Relaxed structures from a DFT study of atomic N adsorbed on Si-terminated HfSi(210) (axes b < c < a)

They can include metastable forms and reference structures, such as a clean host or a free molecule. Learned potentials proposed many of the starting structures, and made any amorphous part.

A slab (Hf24NSi24), relaxed in rev-vdW-DF2 with the first 20 atoms held:
49
Lattice="11.48 0 0 -4.7718 9.3161 0 0 0 20" pbc="T T F"
Si 0.788 1.233 6
Si 4.815 4.577 6
Si -1.598 5.891 6
Si 2.429 9.235 6
Hf 9.566 1.217 6.156
Hf 3.223 2.393 6.156
Hf 7.18 5.875 6.156
Hf 0.837 7.051 6.156
Hf 6.514 2.595 6.669
Hf 0.172 3.771 6.669
Hf 4.129 7.253 6.669
Hf -2.214 8.428 6.669
Si 4.923 0.411 6.825
Si 8.95 3.754 6.825
Si 2.537 5.069 6.825
Si 6.564 8.412 6.825
Si 2.329 3.303 8.543
Si 7.395 4.618 8.543
Si -0.057 7.961 8.543
Si 5.009 9.276 8.543
Hf 2.298 9.283 8.743
Hf 0.733 1.115 8.757
Hf 4.685 4.618 8.757
Hf -1.637 5.764 8.752
Hf 4.023 1.343 9.246
Hf 1.653 5.987 9.241
Hf 6.786 7.149 9.24
Hf 9.176 2.49 9.25
Si -2.313 8.424 9.334
Si 6.446 2.529 9.356
Si 0.078 3.761 9.368
Si 4.061 7.192 9.356
Hf 2.25 3.312 11.166
Hf 7.352 4.519 11.185
Si -2.621 6.752 11.222
Hf 5.006 9.212 11.181
Hf -0.144 7.928 11.301
Si 2.611 8.002 11.281
Si -0.147 2.083 11.372
Si 4.949 3.316 11.372
Hf 1.601 0.095 11.616
Hf 6.752 1.241 11.621
Hf 4.385 5.903 11.631
Hf -0.772 4.799 11.704
Si 3.998 1.188 12.068
Si 9.031 2.55 12.081
Si 1.762 5.801 12.133
Si 6.644 7.225 12.062
N 0.17 6.361 12.663

A slab (Hf24NSi24), relaxed in rev-vdW-DF2 with the first 20 atoms held:
49
Lattice="11.48 0 0 -4.7718 9.3161 0 0 0 20" pbc="T T F"
Si 0.788 1.233 6
Si 4.815 4.577 6
Si -1.598 5.891 6
Si 2.429 9.235 6
Hf 9.566 1.217 6.156
Hf 3.223 2.393 6.156
Hf 7.18 5.875 6.156
Hf 0.837 7.051 6.156
Hf 6.514 2.595 6.669
Hf 0.172 3.771 6.669
Hf 4.129 7.253 6.669
Hf -2.214 8.428 6.669
Si 4.923 0.411 6.825
Si 8.95 3.754 6.825
Si 2.537 5.069 6.825
Si 6.564 8.412 6.825
Si 2.329 3.303 8.543
Si 7.395 4.618 8.543
Si -0.057 7.961 8.543
Si 5.009 9.276 8.543
Hf 4.683 4.614 8.746
Hf 0.738 1.105 8.753
Hf -1.642 5.77 8.765
Hf 2.293 9.271 8.758
Hf 4.031 1.34 9.211
Hf 9.184 2.488 9.25
Hf 1.64 6 9.229
Si 6.466 2.519 9.342
Hf 6.789 7.144 9.256
Si -2.312 8.421 9.348
Si 0.08 3.762 9.35
Si 4.072 7.189 9.367
Si 5.018 3.274 11.21
Hf 7.414 4.531 11.184
Hf -0.142 8.031 11.186
Hf 5.003 9.201 11.191
Si -0.131 2.095 11.347
Hf 2.266 3.429 11.282
Si 2.581 8.021 11.303
Si -2.529 6.764 11.356
Hf 1.611 0.1 11.629
Hf 6.749 1.247 11.636
Hf -0.848 4.743 11.603
Hf 4.348 5.883 11.701
Si 4.013 1.206 12.044
Si 9.042 2.531 12.069
Si 1.466 5.985 12.109
Si 6.679 7.221 12.074
N 2.791 4.941 12.657
